Relaxed point defects in Ca2HfO4 (Pbam)

Each is one defect in a periodic cell, named by the atoms that it adds and removes. Nearby atoms may have rearranged, and its site needn't be the most stable one. Unless it was free, the lattice is the bulk crystal's, which may come from another functional.

Cr in place of one Hf atom (Ca64CrHf31O128, charge -1, atomic moments summing to 2.7 μB), relaxed in r2SCAN:
224
Lattice="11.4187 -9.8473 0 11.4187 9.8473 0 0 -9.8473 13.0522" pbc="T T T"
Ca 11.804 -6.771 0.027
O 9.865 -5.369 0.004
O 7.278 -4.49 0.001
O 12.989 -4.481 0.003
Ca 11.041 -3.156 0
Ca 5.321 -3.143 0.002
Ca 16.746 -3.148 -0.001
Ca 8.188 -1.783 0
Ca 13.889 -1.775 0
Ca 19.606 -1.764 0.007
Ca 2.447 -1.733 0.027
O 21.556 -0.458 0.012
O 4.427 -0.437 0.003
O 10.128 -0.436 -0.001
O 12.709 0.436 -0.001
O 18.41 0.437 0.003
O 1.281 0.458 0.011
Ca 20.391 1.732 0.027
Ca 3.231 1.764 0.007
Ca 8.948 1.775 0
Ca 14.649 1.783 0.001
Ca 6.091 3.148 -0.001
Ca 17.517 3.143 0.002
Ca 11.796 3.157 0.001
O 9.848 4.482 0.003
O 15.56 4.49 0.002
O 12.972 5.369 0.005
Ca 11.033 6.771 0.027
Cr 11.418 -9.847 1.632
O 10.646 -8.007 1.632
O 7.784 -6.827 1.632
O 13.517 -6.813 1.632
Hf 8.574 -4.937 1.631
Hf 14.274 -4.919 1.632
O 3.635 -3.02 1.632
O 9.35 -3.033 1.631
O 15.059 -3.019 1.632
O 20.739 -3.034 1.632
O 6.498 -1.897 1.632
O 12.199 -1.897 1.632
O 17.903 -1.894 1.632
O 0.773 -1.84 1.632
Hf 5.718 0.001 1.632
Hf 11.419 0 1.632
Hf 17.12 -0.001 1.632
O 4.934 1.895 1.631
O 10.638 1.897 1.632
O 16.34 1.897 1.632
O 7.778 3.019 1.632
O 13.488 3.033 1.632
Hf 8.563 4.919 1.632
Hf 14.263 4.937 1.632
Ca 8.972 -8.114 3.236
Ca 11.805 -6.771 3.236
Ca 2.447 -1.732 3.237
Ca 11.033 6.772 3.236
O 10.138 -10.305 3.252
O 12.7 -9.389 3.252
Ca 14.65 -8.083 3.256
Ca 6.098 -6.704 3.262
Ca 17.51 -6.699 3.264
O 4.141 -5.357 3.262
O 9.865 -5.369 3.259
O 15.571 -5.351 3.266
O 7.278 -4.49 3.262
O 12.989 -4.482 3.261
O 18.685 -4.496 3.266
Ca 11.041 -3.156 3.262
Ca 5.321 -3.143 3.261
Ca 16.747 -3.148 3.264
Ca 8.188 -1.783 3.262
Ca 13.889 -1.775 3.264
Ca 19.607 -1.764 3.257
O 4.427 -0.436 3.26
O 10.128 -0.436 3.264
O 15.83 -0.434 3.266
O 7.008 0.434 3.265
O 12.709 0.436 3.264
O 18.41 0.437 3.26
Ca 8.949 1.775 3.263
Ca 14.649 1.783 3.263
Ca 11.796 3.156 3.263
O 9.848 4.482 3.261
O 12.972 5.369 3.259
Hf 11.419 -9.847 4.807
O 12.208 -11.742 4.896
O 10.63 -7.952 4.895
O 16.348 -7.953 4.894
O 7.783 -6.827 4.89
O 13.497 -6.821 4.892
O 19.201 -6.823 4.897
Hf 2.846 -4.909 4.889
Hf 8.573 -4.938 4.888
Hf 14.27 -4.924 4.89
Hf 19.986 -4.923 4.89
O 3.636 -3.02 4.89
O 9.349 -3.034 4.892
O 15.055 -3.024 4.897
O 20.759 -3.027 4.892
O 6.496 -1.897 4.894
O 12.2 -1.898 4.895
O 17.908 -1.894 4.894
Hf 5.712 -0.001 4.893
Hf 11.419 0 4.909
Hf 17.125 0.001 4.893
O 10.637 1.898 4.895
O 16.342 1.897 4.894
O 13.489 3.034 4.893
Ca 11.037 -12.987 6.516
Ca 8.186 -11.622 6.524
Ca 13.889 -11.613 6.518
O 10.125 -10.287 6.523
O 15.841 -10.284 6.525
O 6.996 -9.41 6.525
O 12.713 -9.408 6.523
Ca 8.949 -8.082 6.518
Ca 14.651 -8.073 6.524
Ca 6.092 -6.7 6.523
Ca 11.801 -6.708 6.516
Ca 17.511 -6.699 6.526
O 4.144 -5.356 6.522
O 9.858 -5.362 6.527
O 15.566 -5.358 6.528
O 21.273 -5.362 6.525
O 1.561 -4.485 6.528
O 7.275 -4.491 6.522
O 12.983 -4.485 6.526
O 18.691 -4.49 6.528
Ca 5.327 -3.148 6.523
Ca 11.037 -3.145 6.528
Ca 16.746 -3.148 6.526
Ca 8.186 -1.78 6.525
Ca 13.889 -1.773 6.528
O 10.127 -0.438 6.528
O 15.835 -0.436 6.527
O 7.002 0.436 6.527
O 12.711 0.438 6.528
Ca 8.949 1.773 6.528
Ca 14.651 1.779 6.525
Ca 11.8 3.145 6.528
Hf 11.419 -9.847 8.121
O 9.346 -12.877 8.157
O 6.493 -11.744 8.158
O 12.202 -11.746 8.156
Hf 5.709 -9.847 8.158
Hf 17.128 -9.847 8.158
O 4.926 -7.951 8.157
O 16.345 -7.951 8.158
O 10.636 -7.949 8.155
O 2.073 -6.817 8.158
O 7.78 -6.823 8.156
O 13.492 -6.817 8.158
O 19.199 -6.823 8.159
Hf 2.854 -4.92 8.157
Hf 8.565 -4.927 8.156
Hf 14.273 -4.92 8.159
Hf 19.984 -4.927 8.159
O 3.638 -3.024 8.156
O 9.346 -3.03 8.158
O 15.057 -3.024 8.16
O 6.493 -1.897 8.157
O 12.202 -1.899 8.16
Hf 11.419 0 8.195
O 10.636 1.899 8.16
Ca 11.801 -16.555 9.8
O 9.858 -15.209 9.788
O 12.983 -14.332 9.79
Ca 11.037 -12.992 9.787
Ca 8.186 -11.627 9.79
Ca 13.888 -11.62 9.788
O 4.423 -10.285 9.79
O 10.127 -10.285 9.787
O 15.835 -10.283 9.788
O 7.003 -9.411 9.788
O 12.71 -9.409 9.787
O 18.415 -9.41 9.79
Ca 3.233 -8.073 9.792
Ca 8.949 -8.075 9.787
Ca 14.651 -8.068 9.791
Ca 20.367 -8.082 9.797
Ca 6.092 -6.699 9.79
Ca 11.8 -6.702 9.788
Ca 17.51 -6.7 9.793
O 4.147 -5.358 9.788
O 9.854 -5.362 9.79
O 15.562 -5.356 9.793
O 7.272 -4.49 9.788
O 12.98 -4.485 9.788
O 18.694 -4.491 9.793
Ca 5.327 -3.148 9.789
Ca 11.037 -3.14 9.8
Ca 16.746 -3.148 9.793
Ca 8.186 -1.774 9.792
Ca 13.889 -1.766 9.798
O 10.125 -0.439 9.792
O 12.713 0.439 9.793
O 13.497 -16.668 11.424
Hf 8.573 -14.785 11.427
Hf 14.27 -14.771 11.425
O 9.349 -12.881 11.422
O 15.055 -12.872 11.419
O 6.496 -11.745 11.422
O 12.2 -11.745 11.421
O 17.908 -11.742 11.422
Hf 5.712 -9.848 11.422
Hf 11.419 -9.847 11.407
Hf 17.125 -9.847 11.422
O 4.929 -7.953 11.421
O 16.342 -7.95 11.422
O 22.048 -7.952 11.42
O 10.637 -7.95 11.421
O 7.782 -6.823 11.419
O 13.488 -6.813 11.423
O 19.202 -6.827 11.425
Hf 8.567 -4.923 11.425
Hf 14.265 -4.909 11.427
O 9.34 -3.027 11.424
O 15.054 -3.02 11.426
O 12.208 -1.895 11.421
Hf 11.419 0 11.509
O 15.571 -15.198 13.05
O 15.829 -10.281 13.05
O 7.008 -9.413 13.05
O 7.266 -4.496 13.05

Rh in place of one Hf atom (Ca24Hf11O48Rh, charge -1), loosely relaxed in r2SCAN:
84
Lattice="5.7093 0 9.7891 -5.7093 0 9.7891 5.7093 -9.8473 0" pbc="T T T"
O 4.9 -7.928 1.625
Hf 2.855 -4.93 1.622
O 0.812 -1.93 1.624
Rh 0.001 -0.006 1.624
Ca 3.257 -8.118 3.233
Ca 2.455 -1.735 3.233
O 7.013 -9.386 3.281
O 4.15 -5.361 3.254
O 1.559 -4.499 3.253
O -1.299 -0.471 3.281
Hf 0.001 -0.005 4.823
O 4.925 -7.955 4.888
O 2.079 -6.828 4.886
Hf 2.855 -4.928 4.88
O 3.632 -3.029 4.884
O 0.787 -1.902 4.887
O 7.007 -9.417 6.522
Ca 3.24 -8.086 6.512
Ca 0.385 -6.707 6.524
Ca 6.094 -6.708 6.513
O 4.149 -5.359 6.516
O 1.563 -4.495 6.517
Ca -0.385 -3.148 6.512
Ca 5.325 -3.147 6.525
Ca 2.471 -1.773 6.512
O -1.296 -0.442 6.522
O 4.934 -7.952 8.146
O 2.082 -6.829 8.144
O 3.628 -3.03 8.145
O 0.777 -1.907 8.148
Hf 0.001 -0.006 8.121
O 7.788 -6.828 8.152
Hf 2.855 -4.929 8.153
O -2.078 -3.03 8.153
O 1.303 -9.385 9.758
O 7.002 -9.427 9.781
Ca 3.245 -8.076 9.785
Ca 8.968 -8.119 9.804
Ca 0.388 -6.767 9.802
Ca 6.1 -6.7 9.779
O -1.557 -5.361 9.782
O 4.145 -5.363 9.78
O 1.566 -4.495 9.781
O 7.267 -4.498 9.783
Ca -0.39 -3.159 9.779
Ca 5.324 -3.091 9.801
Ca 2.469 -1.78 9.785
Ca -3.256 -1.739 9.803
O 4.409 -0.47 9.759
O -1.291 -0.431 9.782
O 4.939 -7.951 11.414
O 2.093 -6.826 11.413
O 7.782 -6.828 11.412
Hf 2.856 -4.929 11.414
O -2.072 -3.031 11.413
O 3.619 -3.032 11.413
O 0.774 -1.907 11.413
Hf 0.001 -0.005 11.412
O 7.001 -9.425 13.043
Ca 3.244 -8.072 13.043
Ca 0.387 -6.764 13.024
Ca 6.103 -6.7 13.048
O 4.146 -5.368 13.045
O 1.565 -4.492 13.045
Ca -0.391 -3.156 13.047
Ca 5.324 -3.092 13.025
Ca 2.469 -1.781 13.042
O -1.288 -0.433 13.043
O 4.935 -7.952 14.681
O 2.082 -6.826 14.682
Hf 2.856 -4.928 14.669
O 3.629 -3.029 14.68
O 0.778 -1.906 14.679
Hf 0.002 -0.006 14.702
O 7.005 -9.415 16.306
Ca 3.238 -8.087 16.314
O 4.148 -5.358 16.309
O 1.564 -4.496 16.308
Ca 2.472 -1.773 16.313
O -1.293 -0.443 16.305
O 4.924 -7.956 17.936
Hf 2.855 -4.929 17.947
O 0.789 -1.903 17.937
Hf 0.001 -0.008 18.006

Rh in place of one Hf atom (Ca24Hf11O48Rh, charge +3), loosely relaxed in r2SCAN:
84
Lattice="5.7093 0 9.7891 -5.7093 0 9.7891 5.7093 -9.8473 0" pbc="T T T"
Rh 5.715 -9.846 1.631
O 5.005 -8.091 1.632
Hf 2.852 -4.921 1.631
O 0.706 -1.754 1.63
O 6.941 -9.398 3.158
O 4.146 -5.381 3.246
O 1.561 -4.464 3.248
O -1.23 -0.446 3.155
Ca 3.207 -8.069 3.267
Ca 2.499 -1.773 3.266
O 4.918 -7.966 4.839
O 0.79 -1.876 4.841
Hf 5.709 -9.845 4.933
O 2.071 -6.822 4.885
Hf 2.852 -4.923 4.883
O 3.638 -3.024 4.884
O 6.993 -9.407 6.492
Ca 3.233 -8.061 6.525
Ca 0.38 -6.693 6.517
Ca 6.088 -6.692 6.534
O 4.138 -5.369 6.512
O 1.569 -4.477 6.514
Ca -0.379 -3.153 6.534
Ca 5.331 -3.152 6.516
Ca 2.477 -1.783 6.525
O -1.284 -0.438 6.492
O 4.925 -7.953 8.15
Hf 2.854 -4.923 8.148
O 0.784 -1.893 8.15
O 2.061 -6.822 8.166
O 7.781 -6.822 8.165
O -2.072 -3.025 8.167
O 3.649 -3.025 8.166
Hf -0.001 0.001 8.172
O 7.009 -9.42 9.78
Ca 3.248 -8.056 9.798
Ca 8.918 -8.07 9.784
Ca 0.395 -6.663 9.773
Ca 6.088 -6.69 9.794
O -1.563 -5.38 9.804
O 4.136 -5.37 9.786
O 1.572 -4.474 9.786
O 7.272 -4.465 9.802
Ca -0.379 -3.153 9.795
Ca 5.317 -3.182 9.776
Ca -3.21 -1.775 9.785
Ca 2.461 -1.789 9.798
O -1.299 -0.425 9.78
O 1.231 -9.4 9.892
O 4.481 -0.446 9.898
Hf 5.708 -9.844 11.418
O 4.931 -7.947 11.419
O 2.046 -6.808 11.419
O 7.811 -6.835 11.419
Hf 2.855 -4.921 11.42
O -2.101 -3.01 11.421
O 3.662 -3.034 11.419
O 0.778 -1.895 11.42
Ca 3.249 -8.054 13.041
Ca 6.088 -6.689 13.045
Ca -0.377 -3.153 13.045
Ca 2.461 -1.789 13.041
O 7.006 -9.421 13.058
Ca 0.395 -6.662 13.067
O 4.136 -5.37 13.054
O 1.573 -4.473 13.054
Ca 5.317 -3.177 13.063
O -1.297 -0.424 13.06
Hf 5.709 -9.845 14.67
O 4.925 -7.952 14.69
O 2.061 -6.821 14.675
Hf 2.855 -4.922 14.692
O 3.65 -3.024 14.673
O 0.784 -1.891 14.69
O 6.995 -9.407 16.349
Ca 3.233 -8.063 16.315
O 4.14 -5.369 16.326
O 1.569 -4.477 16.326
Ca 2.478 -1.785 16.315
O -1.284 -0.439 16.35
Hf 0.002 0 17.906
O 4.919 -7.97 18.001
Hf 2.854 -4.923 17.955
O 0.79 -1.879 17.999

Rh in place of one Hf atom (Ca24Hf11O48Rh, charge -3), loosely relaxed in r2SCAN:
84
Lattice="5.7093 0 9.7891 -5.7093 0 9.7891 5.7093 -9.8473 0" pbc="T T T"
O 4.882 -7.877 1.615
Hf 2.844 -4.93 1.613
Rh 5.767 -9.815 1.74
O 0.828 -1.957 1.655
Ca 3.326 -8.166 3.219
O 4.149 -5.318 3.251
O 1.543 -4.528 3.252
Ca 2.466 -1.681 3.283
O -1.232 -0.485 3.387
O 7.748 -9.538 4.325
Hf 5.856 -9.839 4.85
O 4.998 -7.947 4.88
O 2.108 -6.84 4.857
Hf 2.842 -4.922 4.875
O 3.621 -3.031 4.897
O 0.745 -1.976 4.948
Ca 3.256 -8.1 6.485
Ca 0.374 -6.724 6.498
Ca 6.097 -6.723 6.528
O 4.146 -5.385 6.498
O 1.542 -4.551 6.513
Ca -0.393 -3.154 6.521
Ca 5.317 -3.123 6.509
Ca 2.483 -1.666 6.516
O -1.309 -0.429 6.542
O 6.959 -9.383 6.756
O 2.078 -6.853 8.13
O 7.784 -6.822 8.133
Hf 2.851 -4.961 8.137
O 3.621 -3.085 8.102
O 4.876 -7.945 8.178
O -2.106 -3.022 8.163
O 0.72 -1.935 8.159
Hf -0.081 -0.026 8.158
O 4.027 -0.456 9.179
O 1.242 -9.355 9.69
Ca 8.95 -8.187 9.738
Ca 2.404 -1.838 9.729
O 6.932 -9.399 9.797
Ca 3.198 -8.107 9.8
Ca 0.368 -6.833 9.781
Ca 6.098 -6.735 9.778
O 4.144 -5.368 9.782
O -1.558 -5.343 9.768
O 1.564 -4.496 9.763
O 7.252 -4.51 9.773
Ca -0.426 -3.181 9.784
Ca 5.314 -3.068 9.794
Ca -3.31 -1.707 9.829
O -1.354 -0.432 9.846
O 4.929 -7.949 11.422
O 2.076 -6.808 11.418
O 7.788 -6.83 11.397
Hf 2.853 -4.919 11.402
O -2.085 -3.038 11.405
O 3.618 -3.02 11.39
O 0.779 -1.921 11.389
Hf 0.007 -0.009 11.412
O 7.062 -9.426 12.995
Ca 0.351 -6.68 13.006
Ca 6.127 -6.699 13.026
O 4.135 -5.351 13.038
O 1.555 -4.459 13.018
Ca -0.407 -3.089 13.036
Ca 5.331 -3.034 13.032
Ca 2.505 -1.746 13.02
O -1.181 -0.535 13.015
Ca 3.249 -8.041 13.056
O 4.967 -7.941 14.628
O 2.047 -6.751 14.67
Hf 2.843 -4.891 14.665
O 3.611 -3.004 14.678
O 0.821 -1.914 14.658
Hf 0.043 -0.004 14.661
O 7.032 -9.41 16.246
Ca 3.178 -8.204 16.181
O -1.245 -0.471 16.17
O 4.147 -5.316 16.286
O 1.55 -4.478 16.313
Ca 2.473 -1.745 16.319
O 4.911 -7.912 17.854
Hf 2.85 -4.935 17.933
O 0.767 -1.898 17.931
Hf 5.643 -9.842 17.966

Rh in place of one Hf atom (Ca24Hf11O48Rh, charge -2, atomic moments summing to 1 μB), loosely relaxed in r2SCAN:
84
Lattice="5.7093 0 9.7891 -5.7093 0 9.7891 5.7093 -9.8473 0" pbc="T T T"
O 4.892 -7.905 1.616
Hf 2.855 -4.929 1.623
O 0.822 -1.952 1.632
Rh 0.001 -0.005 1.624
Ca 3.284 -8.136 3.228
O 4.158 -5.35 3.255
O 1.554 -4.517 3.256
Ca 2.459 -1.69 3.26
O -1.293 -0.476 3.359
O 7.239 -9.389 3.611
Hf 0.045 -0.003 4.844
O 4.939 -7.952 4.897
O 2.093 -6.833 4.878
Hf 2.856 -4.929 4.877
O 3.627 -3.03 4.89
O 0.782 -1.93 4.924
Ca 3.241 -8.101 6.508
Ca 0.389 -6.707 6.517
Ca 6.095 -6.712 6.52
O 4.152 -5.368 6.51
O 1.561 -4.517 6.518
Ca -0.388 -3.152 6.52
Ca 5.323 -3.142 6.516
Ca 2.481 -1.748 6.534
O 7.002 -9.419 6.608
O -1.307 -0.438 6.564
O 2.086 -6.84 8.14
O 7.791 -6.827 8.146
O 3.627 -3.062 8.124
Hf -0.02 -0.009 8.143
O 4.92 -7.947 8.158
Hf 2.859 -4.947 8.151
O -2.091 -3.026 8.16
O 0.751 -1.921 8.156
O 4.189 -0.472 9.432
O 1.296 -9.379 9.678
O 6.968 -9.413 9.794
Ca 8.962 -8.165 9.778
Ca 3.23 -8.094 9.791
Ca 0.382 -6.792 9.795
Ca 6.107 -6.717 9.781
O 4.147 -5.37 9.786
O -1.553 -5.342 9.779
O 1.567 -4.494 9.778
O 7.262 -4.51 9.781
Ca -0.412 -3.165 9.787
Ca 5.316 -3.081 9.795
Ca 2.429 -1.818 9.761
Ca -3.281 -1.721 9.808
O -1.315 -0.433 9.809
O 4.944 -7.944 11.415
O 2.091 -6.828 11.417
O 7.79 -6.828 11.408
Hf 2.855 -4.928 11.411
O -2.079 -3.03 11.417
O 3.621 -3.029 11.409
O 0.769 -1.914 11.411
Hf 0.002 -0.005 11.413
O 7.027 -9.423 13.018
Ca 0.395 -6.77 13.032
Ca 6.125 -6.695 13.04
O 4.141 -5.367 13.047
O 1.564 -4.488 13.039
Ca -0.397 -3.136 13.045
Ca 5.332 -3.066 13.031
Ca 2.483 -1.762 13.036
O -1.253 -0.452 13.031
Ca 3.28 -8.034 13.064
O 4.957 -7.938 14.67
O 2.084 -6.794 14.705
Hf 2.851 -4.91 14.675
O 3.625 -3.017 14.684
O 0.793 -1.911 14.668
Hf 0.022 -0.002 14.684
O -1.291 -0.443 16.218
O 7.02 -9.42 16.26
Ca 3.228 -8.114 16.293
O 4.152 -5.338 16.306
O 1.559 -4.488 16.316
Ca 2.47 -1.759 16.319
O 4.928 -7.928 17.902
Hf 2.856 -4.929 17.947
O 0.773 -1.905 17.929
Hf -0.04 -0.006 17.979

Rh in place of one Hf atom (Ca24Hf11O48Rh, atomic moments summing to 1 μB), loosely relaxed in r2SCAN:
84
Lattice="5.7093 0 9.7891 -5.7093 0 9.7891 5.7093 -9.8473 0" pbc="T T T"
O 4.938 -8.008 1.623
Hf 2.855 -4.926 1.624
O 0.771 -1.837 1.625
Rh -0.005 0 1.623
O 6.987 -9.39 3.236
Ca 3.237 -8.096 3.238
O 4.151 -5.369 3.246
O 1.557 -4.479 3.245
Ca 2.472 -1.744 3.243
O -1.266 -0.457 3.226
Hf 5.717 -9.845 4.854
O 4.92 -7.956 4.873
O 2.073 -6.821 4.879
Hf 2.855 -4.923 4.879
O 3.635 -3.025 4.881
O 0.786 -1.894 4.875
O 6.999 -9.411 6.509
Ca 3.235 -8.069 6.512
Ca 0.382 -6.701 6.522
Ca 6.09 -6.699 6.513
O 4.143 -5.359 6.512
O 1.565 -4.489 6.512
Ca -0.384 -3.148 6.514
Ca 5.327 -3.146 6.522
Ca 2.471 -1.777 6.512
O -1.288 -0.434 6.506
O 4.93 -7.95 8.142
O 3.633 -3.022 8.15
O 0.777 -1.899 8.143
Hf -0.001 -0.001 8.142
O 2.074 -6.826 8.153
O 7.783 -6.821 8.154
Hf 2.854 -4.924 8.15
O -2.076 -3.025 8.156
O 1.266 -9.392 9.813
O 7.004 -9.421 9.779
Ca 3.244 -8.07 9.789
Ca 8.947 -8.101 9.795
Ca 0.392 -6.732 9.796
Ca 6.093 -6.695 9.778
O -1.561 -5.366 9.789
O 4.145 -5.359 9.777
O 1.564 -4.488 9.777
O 7.268 -4.479 9.79
Ca -0.386 -3.154 9.779
Ca 5.312 -3.111 9.793
Ca 2.465 -1.777 9.787
Ca -3.24 -1.75 9.796
O 4.431 -0.457 9.797
O -1.299 -0.427 9.78
O 4.936 -7.947 11.412
O 2.086 -6.82 11.412
O 7.789 -6.826 11.411
Hf 2.854 -4.923 11.411
O -2.084 -3.021 11.413
O 3.623 -3.027 11.412
O 0.772 -1.901 11.412
Hf 0.001 0 11.41
O 7.006 -9.422 13.044
Ca 3.245 -8.069 13.039
Ca 0.395 -6.736 13.032
Ca 6.093 -6.692 13.045
O 4.142 -5.362 13.046
O 1.566 -4.487 13.046
Ca -0.385 -3.155 13.046
Ca 5.313 -3.111 13.031
Ca 2.465 -1.777 13.035
O -1.292 -0.427 13.044
O 4.932 -7.95 14.682
O 2.075 -6.824 14.674
Hf 2.855 -4.922 14.675
O 3.634 -3.02 14.672
O 0.779 -1.898 14.68
Hf 0.001 0.001 14.685
O 6.998 -9.412 16.32
Ca 3.236 -8.07 16.313
O 4.145 -5.358 16.31
O 1.564 -4.487 16.311
Ca 2.472 -1.776 16.313
O -1.291 -0.436 16.316
Hf 2.854 -4.923 17.942
O 4.923 -7.954 17.95
O 0.788 -1.893 17.951
Hf -0.006 -0.002 17.97

Rh in place of one Hf atom (Ca64Hf31O128Rh, charge +1, atomic moments summing to 1.9 μB), relaxed in r2SCAN:
224
Lattice="11.4187 -9.8473 0 11.4187 9.8473 0 0 -9.8473 13.0522" pbc="T T T"
O 9.859 -5.393 0.012
O 15.56 -5.367 0.001
O 7.276 -4.499 0.003
Ca 11.042 -3.152 0.002
Ca 5.329 -3.15 0.001
Ca 8.183 -1.778 0.002
Ca 13.893 -1.773 -0.001
Ca 19.59 -1.786 0.013
O 4.41 -0.425 0
O 15.839 -0.437 0.002
O 6.998 0.437 0.002
O 18.427 0.424 0
Ca 3.247 1.786 0.013
Ca 8.944 1.773 -0.001
Ca 14.654 1.778 0.002
Ca 6.095 3.152 -0.001
Ca 11.795 3.152 0.003
Ca 17.508 3.15 0.001
O 15.561 4.499 0.003
O 7.277 5.367 0.001
O 12.978 5.393 0.012
O 21.582 -0.452 0.065
O 1.255 0.451 0.065
Rh 11.418 -9.848 1.632
O 10.694 -8.08 1.632
O 7.811 -6.845 1.631
O 13.479 -6.814 1.632
Hf 8.565 -4.926 1.631
Hf 14.272 -4.918 1.632
O 3.607 -3.003 1.632
O 9.348 -3.036 1.631
O 15.052 -3.027 1.631
O 6.484 -1.899 1.632
O 12.203 -1.896 1.632
O 17.906 -1.901 1.631
O 0.724 -1.767 1.632
Hf 5.714 0.003 1.632
Hf 11.418 0 1.632
Hf 17.122 -0.002 1.632
O 4.931 1.901 1.632
O 10.634 1.896 1.632
O 16.353 1.899 1.631
O 7.785 3.027 1.632
O 13.489 3.036 1.632
Hf 8.565 4.918 1.632
Hf 14.272 4.926 1.631
O 9.358 6.814 1.632
O 10.164 -10.299 3.198
O 12.674 -9.396 3.198
Ca 8.933 -8.09 3.268
Ca 14.666 -8.061 3.251
Ca 6.089 -6.697 3.262
Ca 11.821 -6.706 3.275
Ca 17.513 -6.695 3.264
O 9.859 -5.393 3.251
O 15.56 -5.367 3.262
O 4.142 -5.349 3.26
O 7.276 -4.499 3.26
O 12.98 -4.496 3.267
O 18.696 -4.48 3.263
Ca 5.329 -3.15 3.262
Ca 11.042 -3.152 3.26
Ca 16.742 -3.152 3.264
Ca 2.485 -1.757 3.268
Ca 8.183 -1.778 3.261
Ca 13.893 -1.773 3.264
Ca 19.59 -1.786 3.251
O 4.41 -0.424 3.263
O 10.128 -0.439 3.265
O 15.839 -0.437 3.261
O 6.998 0.437 3.261
O 12.709 0.439 3.265
O 18.427 0.424 3.263
Ca 8.944 1.773 3.264
Ca 14.655 1.778 3.261
Ca 11.795 3.152 3.261
O 9.858 4.496 3.267
O 12.978 5.393 3.251
Ca 11.016 6.706 3.274
O 12.208 -11.734 4.872
Hf 11.419 -9.847 4.901
O 10.629 -7.961 4.872
O 16.346 -7.949 4.893
O 7.785 -6.832 4.887
O 13.489 -6.83 4.889
O 19.202 -6.815 4.895
Hf 2.851 -4.915 4.895
Hf 8.568 -4.933 4.895
Hf 14.275 -4.924 4.899
Hf 19.981 -4.923 4.899
O 3.633 -3.016 4.887
O 9.35 -3.038 4.886
O 15.054 -3.032 4.894
O 20.767 -3.017 4.889
O 6.489 -1.897 4.889
O 12.202 -1.895 4.896
O 17.91 -1.898 4.893
Hf 5.711 0.002 4.897
Hf 11.419 0 4.893
Hf 17.126 -0.002 4.897
O 10.635 1.895 4.896
O 16.348 1.897 4.889
O 13.487 3.038 4.887
Ca 11.036 -12.992 6.528
Ca 8.178 -11.627 6.529
Ca 13.895 -11.625 6.527
O 10.13 -10.285 6.504
O 15.835 -10.281 6.526
O 7.002 -9.413 6.526
O 12.707 -9.41 6.504
Ca 8.942 -8.07 6.527
Ca 14.66 -8.068 6.529
Ca 6.089 -6.7 6.522
Ca 11.801 -6.703 6.528
Ca 17.511 -6.699 6.528
O 4.143 -5.356 6.519
O 9.857 -5.37 6.522
O 15.562 -5.365 6.53
O 21.275 -5.355 6.527
O 1.561 -4.478 6.522
O 7.275 -4.491 6.519
O 12.98 -4.492 6.527
O 18.694 -4.482 6.53
Ca 5.329 -3.148 6.522
Ca 11.039 -3.149 6.525
Ca 16.745 -3.148 6.527
Ca 8.181 -1.781 6.521
Ca 13.893 -1.776 6.527
O 10.128 -0.439 6.532
O 15.837 -0.438 6.525
O 7 0.438 6.525
O 12.709 0.439 6.532
Ca 8.944 1.776 6.527
Ca 14.656 1.781 6.521
Ca 11.799 3.149 6.525
Hf 11.418 0 8.149
O 9.349 -12.874 8.16
O 6.491 -11.745 8.162
O 12.202 -11.74 8.151
Hf 5.709 -9.847 8.158
Hf 11.418 -9.847 8.166
Hf 17.128 -9.847 8.158
O 10.635 -7.955 8.151
O 4.928 -7.95 8.153
O 16.346 -7.95 8.161
O 2.07 -6.82 8.155
O 7.782 -6.819 8.156
O 13.488 -6.82 8.16
O 19.201 -6.819 8.159
Hf 2.853 -4.924 8.154
Hf 8.566 -4.924 8.154
Hf 14.271 -4.924 8.161
Hf 19.984 -4.924 8.161
O 3.636 -3.028 8.156
O 9.349 -3.027 8.155
O 15.055 -3.028 8.159
O 6.491 -1.897 8.154
O 12.202 -1.892 8.164
O 10.635 1.892 8.164
Ca 11.801 -16.549 9.788
O 9.857 -15.217 9.793
O 12.98 -14.34 9.789
Ca 11.039 -12.996 9.79
Ca 8.181 -11.628 9.794
Ca 13.893 -11.624 9.788
O 4.416 -10.281 9.79
O 10.128 -10.286 9.783
O 15.837 -10.285 9.79
O 7 -9.409 9.79
O 12.709 -9.408 9.783
O 18.42 -9.413 9.79
Ca 3.241 -8.068 9.786
Ca 8.944 -8.071 9.788
Ca 14.656 -8.066 9.794
Ca 20.361 -8.069 9.788
Ca 6.092 -6.7 9.788
Ca 11.798 -6.698 9.791
Ca 17.508 -6.699 9.793
O 4.143 -5.365 9.785
O 9.857 -5.355 9.788
O 15.561 -5.357 9.797
O 7.275 -4.482 9.785
O 12.98 -4.478 9.793
O 18.694 -4.491 9.797
Ca 5.326 -3.148 9.788
Ca 11.036 -3.145 9.788
Ca 16.748 -3.148 9.793
Ca 8.178 -1.78 9.786
Ca 13.895 -1.778 9.788
O 10.13 -0.438 9.811
O 12.706 0.438 9.811
O 13.489 -16.677 11.426
Hf 8.568 -14.78 11.42
Hf 14.275 -14.772 11.417
O 9.35 -12.885 11.428
O 15.054 -12.879 11.42
O 6.489 -11.744 11.426
O 12.202 -11.743 11.42
O 17.91 -11.746 11.422
Hf 5.711 -9.845 11.418
Hf 11.418 -9.847 11.422
Hf 17.126 -9.85 11.418
O 10.635 -7.952 11.419
O 16.348 -7.95 11.426
O 22.048 -7.96 11.443
O 4.927 -7.949 11.422
O 7.784 -6.815 11.421
O 13.487 -6.809 11.429
O 19.204 -6.831 11.428
Hf 8.562 -4.923 11.416
Hf 14.269 -4.915 11.42
O 9.348 -3.017 11.426
O 15.052 -3.016 11.428
O 12.208 -1.887 11.443
Hf 11.418 0 11.414
Ca 11.821 -16.553 13.041
O 12.979 -14.343 13.048
Ca 2.485 -11.604 13.048
Ca 20.352 -8.09 13.047
O 9.857 -5.351 13.048
Ca 11.016 -3.142 13.04
Ca 16.742 -12.999 13.051
O 10.128 -10.286 13.05
O 12.709 -9.408 13.05
